Relaxed structures: Al0.125Ga0.875As0.6875Sb0.3125/Al0.9375Ga0.0625As0.6875Sb0.3125 on AlAs0.6875Sb0.3125(001)

Each layer is strained to the substrate's lattice, and an alloy is one quasirandom cell.

Bulk Al0.125Ga0.875As0.6875Sb0.3125, strained in its (001) plane (2 Al, 11 As, 14 Ga and 5 Sb atoms), relaxed in r2SCAN+rVV10:
32
Lattice="8.2321 0 0 0 8.2321 0 0 0 11.5563" pbc="T T T"
Ga 4.134 8.229 0.739
Al 8.223 0.104 0.833
Ga 0.004 4.038 0.838
Ga 4.117 4.122 0.755
As 2.091 0.007 2.169
As 6.148 0.004 2.169
As 2.089 4.112 2.166
As 6.149 4.114 2.166
Ga 2.164 2.075 3.535
Ga 6.076 2.06 3.515
Ga 2.064 6.157 3.581
Ga 6.168 6.172 3.564
As 4.133 2.079 4.973
Sb 8.223 2.07 4.988
As 8.215 6.149 4.975
As 4.131 6.157 4.975
Ga 4.12 0.015 6.309
Ga 4.19 4.103 6.397
Ga 0 8.127 6.417
Ga 8.138 4.204 6.502
Sb 2.094 0.001 7.943
Sb 2.083 4.119 7.948
As 6.129 4.11 7.935
Sb 6.139 8.23 7.937
Al 6.053 6.065 9.408
Ga 2.056 2.064 9.547
Ga 6.166 2.141 9.461
Ga 2.178 6.174 9.501
As 4.129 2.075 10.91
As 8.212 2.078 10.913
As 4.14 6.16 10.929
Sb 8.219 6.168 10.902

Bulk Al0.9375Ga0.0625As0.6875Sb0.3125, strained in its (001) plane (15 Al, 11 As, 1 Ga and 5 Sb atoms), relaxed in r2SCAN+rVV10:
32
Lattice="8.2321 0 0 0 8.2321 0 0 0 11.6325" pbc="T T T"
Al 0.007 4.13 0.519
Al 4.114 3.999 0.631
Al 0.086 8.223 0.617
Al 4.008 0.101 0.728
Sb 2.022 4.122 2.183
Sb 6.214 4.129 2.18
As 2.011 8.225 2.181
Sb 6.199 8.228 2.179
Al 1.937 1.961 3.655
Al 2.052 6.269 3.727
Al 6.308 2.061 3.754
Al 6.174 6.182 3.822
As 0.034 2.044 5.196
Sb 4.1 2.043 5.161
As 0.02 6.191 5.178
As 4.094 6.197 5.181
Al 0.004 0.007 6.578
Al 0.018 4.111 6.558
Ga 4.099 4.198 6.642
Al 4.116 8.142 6.683
As 2.025 0.003 7.998
As 6.21 0.002 7.996
As 2.025 4.115 8.001
As 6.206 4.115 7.996
Al 1.954 6.175 9.34
Al 6.18 2.041 9.415
Al 2.05 2.057 9.397
Al 6.283 6.189 9.359
As 0.014 2.039 10.814
As 4.099 2.026 10.805
As 0.017 6.198 10.818
Sb 4.105 6.191 10.831

A superlattice of the two layers (26 Al, 33 As, 22 Ga and 15 Sb atoms), relaxed in r2SCAN:
96
Lattice="8.2321 0 0 0 8.2321 0 0 0 34.7832" pbc="T T T"
Ga 0.03 4.148 0.747
Ga 4.088 4.235 0.759
Ga 4.105 8.121 0.827
Al 0.015 8.201 0.801
As 6.169 4.165 2.108
As 2.065 4.167 2.164
As 2.06 8.184 2.216
As 6.174 8.182 2.16
Ga 6.104 2.067 3.439
Ga 2.137 2.084 3.495
Ga 2.046 6.149 3.643
Ga 6.183 6.163 3.588
As 4.142 2.085 4.905
Sb 8.214 2.073 4.974
As 8.206 6.138 5.022
As 4.136 6.151 4.988
Ga 4.122 0.035 6.288
Ga 4.187 4.085 6.382
Ga 8.227 8.135 6.426
Ga 8.128 4.188 6.516
Sb 2.099 0.01 7.943
Sb 6.13 0.006 7.936
Sb 2.083 4.108 7.946
As 6.117 4.1 7.931
Al 6.046 6.061 9.395
Ga 6.164 2.145 9.458
Ga 2.178 6.17 9.499
Ga 2.056 2.067 9.56
As 4.137 2.084 10.905
As 8.202 2.089 10.918
As 4.146 6.152 10.925
Sb 8.208 6.162 10.899
Ga 4.143 0.004 12.27
Ga 4.126 4.118 12.324
Al 8.209 0.108 12.374
Ga 8.222 4.041 12.416
As 2.097 0.021 13.666
As 6.137 0.02 13.722
As 2.093 4.105 13.722
As 6.137 4.106 13.778
Ga 6.064 2.035 15.139
Ga 2.162 2.051 15.077
Ga 2.084 6.191 15.071
Ga 6.15 6.208 15.132
As 0.029 6.22 16.465
As 4.089 6.203 16.534
Sb 0.022 2.037 16.571
As 4.085 2.03 16.595
Al 4.103 4.134 17.894
Al 0.011 4.278 17.934
Al 4.013 8.211 18.004
Al 0.108 8.091 18.052
Sb 2.062 4.164 19.532
Sb 6.17 4.18 19.513
As 2.065 8.167 19.543
Sb 6.17 8.176 19.523
Al 1.964 1.956 20.954
Al 6.295 2.063 21.036
Al 2.08 6.258 21.125
Al 6.156 6.179 21.213
As 0.034 2.043 22.478
Sb 4.109 2.04 22.486
As 0.022 6.187 22.533
As 4.099 6.192 22.581
Al 0.005 0.019 23.904
Al 0.019 4.095 23.886
Ga 4.104 4.175 23.997
Al 4.12 8.157 24.037
As 2.021 0.012 25.337
As 6.219 0.011 25.336
As 2.021 4.104 25.338
As 6.215 4.104 25.336
Al 2.048 2.058 26.74
Al 1.957 6.174 26.671
Al 6.286 6.187 26.689
Al 6.186 2.042 26.757
As 0.014 2.041 28.15
As 4.102 2.028 28.14
As 0.018 6.194 28.147
Sb 4.109 6.187 28.169
Al 0.005 4.127 29.485
Al 4.117 3.991 29.606
Al 0.084 8.224 29.572
Al 4.01 0.106 29.693
As 2.004 0.003 31.131
Sb 6.206 0.009 31.141
Sb 2.017 4.111 31.149
Sb 6.219 4.116 31.156
Al 1.923 1.952 32.631
Al 6.325 2.053 32.747
Al 2.044 6.275 32.659
Al 6.183 6.189 32.768
Sb 4.092 2.036 34.124
As 0.028 6.204 34.12
As 4.086 6.207 34.079
As 0.042 2.03 34.209
